Relaxed structures: In0.1875Ga0.8125Sb/In0.25Al0.75Sb on InAs(001)

Each layer is strained to the substrate's lattice, and an alloy is one quasirandom cell.

A superlattice of the two layers (Al17Ga20In11Sb48), relaxed in r2SCAN:
96
Lattice="8.6069 0 0 0 8.6069 0 0 0 38.0988" pbc="T T T"
Ga 4.335 0.005 0.778
In 8.586 0.006 0.816
Ga 4.328 4.3 0.819
Ga 8.579 4.3 0.831
Sb 2.171 4.3 2.334
Sb 2.268 0.004 2.394
Sb 6.433 4.302 2.394
Sb 6.347 0.002 2.455
Ga 2.216 2.167 3.908
Ga 6.398 2.167 3.949
Ga 2.216 6.44 3.901
Ga 6.398 6.44 3.945
Sb 0.013 2.149 5.349
Sb 0.014 6.458 5.346
Sb 4.296 2.163 5.558
Sb 4.296 6.444 5.554
Ga 4.301 0 7.106
In 0.008 4.305 7.087
Ga 4.301 4.304 7.099
In 0.008 8.606 7.089
Sb 2.238 0 8.745
Sb 6.374 0 8.738
Sb 2.254 4.304 8.726
Sb 6.359 4.304 8.719
Ga 2.205 2.164 10.26
Ga 6.405 2.164 10.261
Ga 2.205 6.443 10.261
Ga 6.405 6.443 10.262
Sb 0.005 2.232 11.719
Sb 0.005 6.374 11.718
Sb 4.301 2.141 11.863
Sb 4.301 6.466 11.863
Ga 0.007 4.304 13.349
In 0.012 -0.001 13.369
Ga 4.298 0 13.417
Ga 4.297 4.304 13.369
Sb 2.161 4.305 14.915
Sb 6.448 4.304 14.882
Sb 6.381 -0.001 15.006
Sb 2.231 8.606 15.04
Ga 2.184 2.189 16.513
Ga 6.426 2.189 16.464
Ga 2.184 6.418 16.518
Ga 6.426 6.418 16.467
Sb 8.585 2.235 17.967
Sb 8.583 6.371 17.974
Sb 4.33 2.179 18.073
Sb 4.332 6.428 18.08
Al 4.351 0.003 19.612
In 8.56 0.003 19.615
Al 8.561 4.299 19.615
Al 4.341 4.3 19.664
Sb 2.134 4.302 21.106
Sb 2.237 0.001 21.168
Sb 6.369 0.011 21.337
Sb 6.464 4.292 21.274
Al 6.445 6.442 22.847
In 2.157 2.168 22.881
Al 6.445 2.166 22.89
In 2.157 6.438 22.877
Sb 4.383 2.161 24.549
Sb 8.524 2.151 24.536
Sb 4.403 6.444 24.515
Sb 8.505 6.455 24.503
Al 4.338 4.317 26.075
Al 8.563 4.317 26.076
Al 4.341 8.591 26.072
Al 8.565 8.592 26.074
Sb 2.157 4.386 27.567
Sb 2.15 8.523 27.576
Sb 6.453 0 27.686
Sb 6.44 4.304 27.677
In 2.168 2.156 29.239
Al 6.436 2.158 29.23
Al 2.167 6.448 29.23
Al 6.44 6.449 29.23
Sb 8.505 2.23 30.842
Sb 8.596 6.379 30.754
Sb 4.317 6.468 30.823
Sb 4.403 2.135 30.91
Al 4.346 4.324 32.399
Al 8.548 4.329 32.43
Al 4.358 8.583 32.454
In 8.549 8.583 32.455
Sb 2.158 4.308 33.863
Sb 2.235 8.605 33.999
Sb 6.428 4.327 34.06
Sb 6.368 8.59 34.195
In 2.18 2.201 35.67
Al 6.425 2.197 35.673
In 2.181 6.408 35.677
Al 6.425 6.414 35.712
Sb 8.523 2.249 37.278
Sb 8.532 6.36 37.295
Sb 4.386 2.174 37.364
Sb 4.378 6.434 37.382
